Relaxed point defects in LiBC (P63/mmc)

Each is one defect in a periodic cell, named by the atoms that it adds and removes. Nearby atoms may have rearranged, and its site needn't be the most stable one. Unless it was free, the lattice is the bulk crystal's, which may come from another functional.

B in place of one C atom (B65C63Li64, charge -1), relaxed in r2SCAN:
192
Lattice="-9.5889 2.3726 -7.002 9.5889 -2.3726 -7.002 4.1095 -11.8632 0" pbc="T T T"
Li 4.111 -11.84 -13.937
B 2.684 -11.1 -12.254
B 5.536 -11.098 -12.253
B 4.11 -10.274 -12.254
B 1.36 -8.691 -12.254
B 4.11 -8.633 -12.253
C 2.724 -7.865 -12.254
B 2.727 -6.303 -12.253
C 1.358 -5.518 -12.253
B 1.368 -3.948 -12.253
C -0.005 -3.163 -12.253
C 2.748 -3.166 -12.253
B -0.001 -1.587 -12.253
C -1.396 -0.815 -12.253
C 1.394 -0.813 -12.253
Li 4.111 -11.839 -10.568
Li 2.758 -9.495 -10.572
Li 5.466 -9.494 -10.573
Li 6.847 -11.858 -10.519
Li 0.007 -9.49 -10.509
Li -1.369 -7.117 -10.502
Li 1.374 -7.122 -10.51
Li 4.112 -7.123 -10.52
Li 0 -4.742 -10.504
Li 2.742 -4.741 -10.506
Li 5.482 -4.742 -10.503
Li -1.368 -2.364 -10.509
Li 1.368 -2.362 -10.51
Li 4.115 -2.369 -10.504
Li -2.734 0.004 -10.518
B 8.22 -12.655 -8.754
C 8.22 -11.077 -8.753
B -1.369 -10.282 -8.751
B 1.374 -10.282 -8.753
B 6.848 -10.282 -8.753
B 9.591 -10.283 -8.754
C -1.369 -8.704 -8.751
B -2.741 -7.91 -8.752
B 0.002 -7.91 -8.75
B 2.742 -7.912 -8.753
B 5.479 -7.913 -8.753
C -2.737 -6.331 -8.756
C 0.003 -6.331 -8.753
C 2.742 -6.332 -8.754
C 5.48 -6.332 -8.753
C 8.22 -6.331 -8.752
B -4.109 -5.54 -8.752
B -1.369 -5.538 -8.755
B 1.372 -5.537 -8.754
B 4.111 -5.537 -8.755
B 6.85 -5.537 -8.752
C -4.108 -3.959 -8.752
C -1.369 -3.958 -8.753
C 1.372 -3.958 -8.754
C 4.112 -3.958 -8.753
C 6.852 -3.958 -8.752
B -5.478 -3.165 -8.75
B -2.739 -3.164 -8.753
B 0 -3.163 -8.751
B 2.741 -3.164 -8.754
B 5.482 -3.163 -8.751
C -5.477 -1.586 -8.752
C -2.737 -1.585 -8.753
C 2.741 -1.585 -8.753
C 5.482 -1.585 -8.752
B -4.107 -0.79 -8.754
B -1.367 -0.789 -8.753
B 1.369 -0.789 -8.753
C -4.107 0.787 -8.753
C 2.742 -11.076 -8.74
C 5.481 -11.076 -8.739
B 4.111 -10.282 -8.749
C 1.371 -8.703 -8.748
C 4.111 -8.704 -8.739
C 6.851 -8.703 -8.748
B 8.22 -7.91 -8.75
C 0.002 -1.586 -8.748
Li 4.111 -11.861 -7.006
Li 6.848 -11.861 -7.005
Li 9.595 -11.862 -6.996
Li -2.742 -9.486 -6.986
Li 0.004 -9.49 -7.003
Li 2.743 -9.49 -7.006
Li 5.48 -9.49 -7.006
Li 8.22 -9.49 -7.003
Li 10.962 -9.494 -6.995
Li -1.374 -7.117 -6.996
Li 1.37 -7.118 -7.004
Li 4.108 -7.12 -7.007
Li 6.848 -7.118 -7.003
Li 9.589 -7.115 -7
Li -5.478 -4.75 -6.984
Li -2.741 -4.748 -6.996
Li -0.001 -4.744 -7.003
Li 2.739 -4.745 -7.005
Li 5.477 -4.745 -7.002
Li 8.221 -4.737 -6.995
Li -6.846 -2.368 -6.998
Li -4.107 -2.369 -7.002
Li -1.368 -2.371 -7.004
Li 1.368 -2.371 -7.005
Li 4.108 -2.371 -7.003
Li 6.855 -2.368 -6.986
Li -8.22 0.01 -6.994
Li -5.474 0.003 -7.001
Li -2.734 0.004 -7.006
Li 12.346 -11.868 -6.934
Li -4.123 -7.121 -6.935
C 10.917 -12.652 -5.251
C 8.2 -12.646 -5.252
B 2.745 -11.065 -5.251
B 5.479 -11.067 -5.252
B 8.21 -11.067 -5.251
C -1.357 -10.28 -5.251
C 1.378 -10.273 -5.251
C 4.112 -10.274 -5.251
C 6.845 -10.272 -5.252
C 9.578 -10.272 -5.251
B -1.343 -8.696 -5.251
B 1.381 -8.695 -5.251
B 4.11 -8.697 -5.251
B 6.846 -8.696 -5.251
B 9.583 -8.695 -5.251
C -2.697 -7.905 -5.252
C 0.018 -7.9 -5.251
C 2.744 -7.902 -5.251
C 5.475 -7.907 -5.251
C 8.214 -7.904 -5.251
B -2.728 -6.317 -5.251
B 0.011 -6.321 -5.252
B 2.742 -6.324 -5.251
B 5.473 -6.332 -5.251
B 8.213 -6.329 -5.251
C -4.093 -5.492 -5.252
C -1.358 -5.525 -5.252
C 1.375 -5.526 -5.252
C 4.106 -5.532 -5.251
C 6.838 -5.544 -5.251
B 4.104 -3.953 -5.251
B 6.835 -3.972 -5.251
B -4.093 -3.93 -5.252
B -1.363 -3.946 -5.252
B 1.371 -3.948 -5.252
C 0.002 -3.154 -5.252
C 2.735 -3.156 -5.252
C 5.466 -3.163 -5.251
C -5.477 -3.148 -5.252
C -2.727 -3.141 -5.252
B -5.472 -1.58 -5.251
B -2.731 -1.569 -5.251
B 0.001 -1.576 -5.251
B 2.73 -1.577 -5.251
B 5.453 -1.578 -5.252
C -4.102 -0.781 -5.251
C -1.364 -0.778 -5.252
C 1.365 -0.782 -5.251
B -6.837 0.776 -5.251
B -4.1 0.795 -5.251
Li 4.111 -11.861 -3.497
Li 6.849 -11.861 -3.498
Li 0.004 -9.49 -3.5
Li 2.743 -9.49 -3.496
Li 5.48 -9.49 -3.497
Li -1.374 -7.117 -3.506
Li 1.37 -7.118 -3.499
Li 4.109 -7.12 -3.496
Li 6.848 -7.118 -3.5
Li -2.741 -4.748 -3.507
Li -0.001 -4.744 -3.5
Li 2.739 -4.745 -3.498
Li 5.476 -4.745 -3.5
Li -1.368 -2.371 -3.499
Li 1.368 -2.371 -3.498
Li 4.108 -2.371 -3.5
Li -2.734 0.004 -3.497
C 2.742 -11.076 -1.763
C 5.481 -11.077 -1.763
B 4.111 -10.282 -1.754
C 1.371 -8.704 -1.755
C 4.111 -8.704 -1.764
B 2.742 -7.912 -1.751
C 0.003 -6.331 -1.75
B 0.001 -3.163 -1.752
C 0.001 -1.587 -1.755
C 2.741 -1.585 -1.75
B -1.367 -0.789 -1.75
B 1.369 -0.789 -1.75
B 1.374 -10.282 -1.75
C 2.742 -6.332 -1.749
B 1.372 -5.537 -1.749
C 1.372 -3.958 -1.749
B 2.741 -3.164 -1.749
